Relaxed structures: Im-3m Fe(111) on F-43m BeS(111)A

3 cells of Fe(111) on 4 of BeS(111)A, with [11-2] along [10-1]; the film is strained by −1.6% and −1.6% in the plane and +1.8% along its normal. The learned potential PET-MAD placed the film on the substrate, for up to three pairs of terminations. DFT then relaxed up to 6 Å on each side of the interface, with the rest of the substrate held and the rest of the film rigid, and the same atoms of each slab alone.

The interface (Be32Fe42S32), relaxed in r2SCAN+rVV10:
106
Lattice="6.8798 0 0 3.4399 5.9581 0 0 0 46.08" pbc="T T F"
Be 1.72 2.975 6.647
S 1.721 1.044 7.114
S 5.16 0.992 7.086
S 3.393 3.945 7.107
S 6.924 3.944 7.107
Be 5.157 4.962 7.796
Be 3.545 1.925 7.912
Be 6.775 1.925 7.912
Be 8.598 5.085 7.91
S 5.161 4.962 9.906
S 3.441 1.986 9.992
S 6.879 1.985 9.992
S 8.601 4.966 9.991
Be 3.444 0.003 10.666
Be 6.877 0.002 10.667
Be 1.72 2.979 10.674
Be 5.16 2.973 10.667
S 0 0 12.762
S 3.44 0 12.762
S 1.72 2.979 12.762
S 5.16 2.979 12.762
Be 1.72 0.993 13.465
Be 5.16 0.993 13.465
Be 3.44 3.972 13.465
Be 6.88 3.972 13.465
S 1.72 0.993 15.571
S 5.16 0.993 15.571
S 3.44 3.972 15.571
S 6.88 3.972 15.571
Be 3.44 1.986 16.273
Be 6.88 1.986 16.273
Be 5.16 4.965 16.273
Be 8.6 4.965 16.273
S 3.44 1.986 18.38
S 6.88 1.986 18.38
S 5.16 4.965 18.38
S 8.6 4.965 18.38
Be 0 0 19.082
Be 3.44 0 19.082
Be 1.72 2.979 19.082
Be 5.16 2.979 19.082
S 0 0 21.188
S 3.44 0 21.188
S 1.72 2.979 21.188
S 5.16 2.979 21.188
Be 1.72 0.993 21.891
Be 5.16 0.993 21.891
Be 3.44 3.972 21.891
Be 6.88 3.972 21.891
S 5.161 0.933 23.99
S 1.686 0.983 23.997
S 3.476 3.961 24.001
S 6.87 3.954 24.027
Be 3.438 1.952 24.567
Be 6.833 1.968 24.724
Be 8.616 4.89 24.714
Be 5.191 4.986 24.792
S 3.459 1.828 26.647
S 8.719 4.711 26.841
S 6.734 1.921 26.866
S 5.192 5.013 26.92
Be 4.922 3.094 27.409
Be 1.67 2.613 27.484
Be 4.333 0.17 27.89
Fe 6.86 3.965 28.422
Fe 3.443 5.902 28.368
Fe 3.417 1.991 28.85
Fe 5.788 1.916 29.283
Fe 9.115 4.032 29.305
Fe 5.71 5.877 29.268
Fe 1.179 1.962 30.066
Fe 4.57 3.902 30.069
Fe 4.553 0.007 30.164
Fe 6.869 3.932 30.94
Fe 3.445 5.921 30.928
Fe 3.426 1.964 31.093
Fe 5.751 1.945 31.8
Fe 9.153 3.964 31.813
Fe 5.713 5.901 31.796
Fe 1.141 1.945 32.642
Fe 4.581 3.932 32.644
Fe 8.016 5.922 32.664
Fe 3.432 1.949 33.509
Fe 6.872 3.928 33.471
Fe 3.437 5.918 33.469
Fe 5.728 1.944 34.291
Fe 2.288 3.93 34.291
Fe 5.728 5.916 34.291
Fe 1.141 1.944 35.13
Fe 4.581 3.93 35.13
Fe 8.021 5.916 35.13
Fe 3.435 1.944 35.969
Fe 6.875 3.93 35.969
Fe 3.435 5.916 35.969
Fe 5.728 1.944 36.808
Fe 2.288 3.93 36.808
Fe 5.728 5.916 36.808
Fe 1.141 1.944 37.647
Fe 4.581 3.93 37.647
Fe 8.021 5.916 37.647
Fe 3.435 1.944 38.485
Fe 6.875 3.93 38.485
Fe 3.435 5.916 38.485
Fe 5.728 1.944 39.324
Fe 2.288 3.93 39.324
Fe 5.728 5.916 39.324

The strained slab of Im-3m Fe(111) alone (Fe42), relaxed in r2SCAN+rVV10:
42
Lattice="6.8798 0 0 3.4399 5.9581 0 0 0 24" pbc="T T F"
Fe 3.419 1.91 6.676
Fe 6.858 3.896 6.676
Fe 3.419 5.882 6.676
Fe 5.712 1.912 7.492
Fe 2.272 3.898 7.492
Fe 5.712 5.883 7.492
Fe 1.125 1.911 8.153
Fe 4.565 3.898 8.153
Fe 8.005 5.883 8.153
Fe 3.418 1.913 9.1
Fe 6.858 3.899 9.1
Fe 3.418 5.885 9.1
Fe 5.711 1.913 9.932
Fe 2.272 3.899 9.932
Fe 5.711 5.884 9.932
Fe 1.125 1.912 10.758
Fe 4.565 3.898 10.758
Fe 8.005 5.884 10.758
Fe 3.418 1.912 11.61
Fe 6.858 3.898 11.61
Fe 3.418 5.884 11.61
Fe 5.712 1.912 12.419
Fe 2.272 3.898 12.419
Fe 5.712 5.884 12.419
Fe 1.125 1.912 13.258
Fe 4.565 3.898 13.258
Fe 8.005 5.884 13.258
Fe 3.419 1.912 14.097
Fe 6.859 3.898 14.097
Fe 3.419 5.884 14.097
Fe 5.712 1.912 14.936
Fe 2.272 3.898 14.936
Fe 5.712 5.884 14.936
Fe 1.125 1.912 15.775
Fe 4.565 3.898 15.775
Fe 8.005 5.884 15.775
Fe 3.419 1.912 16.614
Fe 6.859 3.898 16.614
Fe 3.419 5.884 16.614
Fe 5.712 1.912 17.453
Fe 2.272 3.898 17.453
Fe 5.712 5.884 17.453

The interface (Be32Fe42S32), relaxed in r2SCAN+rVV10:
106
Lattice="6.8798 0 0 3.4399 5.9581 0 0 0 48" pbc="T T F"
S 1.736 1 7.367
S 5.148 0.998 7.366
S 3.438 3.955 7.366
Be 3.443 1.986 8.146
Be 6.881 1.561 8.209
Be 4.793 5.174 8.207
Be 8.964 5.174 8.211
S 6.879 2.005 10.229
S 5.176 4.955 10.228
S 8.582 4.955 10.232
S 3.44 1.985 10.255
Be 3.438 0.021 10.938
Be 1.738 2.967 10.939
Be 5.141 2.969 10.938
Be 3.44 5.957 10.946
S 0 0 13.036
S 3.44 0 13.036
S 1.72 2.979 13.036
S 5.16 2.979 13.036
Be 1.72 0.993 13.738
Be 5.16 0.993 13.738
Be 3.44 3.972 13.738
Be 6.88 3.972 13.738
S 1.72 0.993 15.844
S 5.16 0.993 15.844
S 3.44 3.972 15.844
S 6.88 3.972 15.844
Be 3.44 1.986 16.547
Be 6.88 1.986 16.547
Be 5.16 4.965 16.547
Be 8.6 4.965 16.547
S 3.44 1.986 18.653
S 6.88 1.986 18.653
S 5.16 4.965 18.653
S 8.6 4.965 18.653
Be 0 0 19.355
Be 3.44 0 19.355
Be 1.72 2.979 19.355
Be 5.16 2.979 19.355
S 0 0 21.462
S 3.44 0 21.462
S 1.72 2.979 21.462
S 5.16 2.979 21.462
Be 1.72 0.993 22.164
Be 5.16 0.993 22.164
Be 3.44 3.972 22.164
Be 6.88 3.972 22.164
S 6.879 3.972 24.247
S 1.714 1.01 24.272
S 5.148 0.979 24.272
S 3.458 3.969 24.272
Be 3.44 1.986 24.99
Be 6.853 1.999 24.956
Be 8.601 4.935 24.955
Be 5.185 4.981 24.956
S 3.44 1.986 27.097
S 6.797 2.023 27.07
S 8.608 4.874 27.069
S 5.234 5.017 27.072
Be 0 0 27.529
Be 3.608 0.032 27.861
Be 1.664 2.817 27.859
Be 5.048 3.108 27.866
S 10.315 5.954 29.584
Fe 5.681 2.097 29.927
Fe 9.098 3.864 29.929
Fe 5.856 5.936 29.926
Fe 4.619 0.009 30.67
Fe 1.141 1.942 30.671
Fe 4.555 3.989 30.672
Fe 3.439 1.98 31.406
Fe 6.879 3.965 31.388
Fe 3.438 5.953 31.768
Fe 5.719 2.009 32.386
Fe 2.274 3.939 32.386
Fe 5.764 5.948 32.386
Fe 1.148 1.978 33.208
Fe 4.585 3.964 33.209
Fe 8.025 5.951 33.208
Fe 3.44 1.978 34.03
Fe 6.879 3.963 34.028
Fe 3.44 5.95 34.1
Fe 5.728 1.987 34.894
Fe 2.288 3.952 34.893
Fe 5.745 5.948 34.893
Fe 1.148 1.974 35.707
Fe 4.588 3.96 35.707
Fe 8.028 5.946 35.707
Fe 3.442 1.974 36.545
Fe 6.881 3.96 36.545
Fe 3.442 5.946 36.545
Fe 5.735 1.974 37.384
Fe 2.295 3.96 37.384
Fe 5.735 5.946 37.384
Fe 1.148 1.974 38.223
Fe 4.588 3.96 38.223
Fe 8.028 5.946 38.223
Fe 3.442 1.974 39.062
Fe 6.881 3.96 39.062
Fe 3.442 5.946 39.062
Fe 5.735 1.974 39.901
Fe 2.295 3.96 39.901
Fe 5.735 5.946 39.901
Fe 1.148 1.974 40.74
Fe 4.588 3.96 40.74
Fe 8.028 5.946 40.74
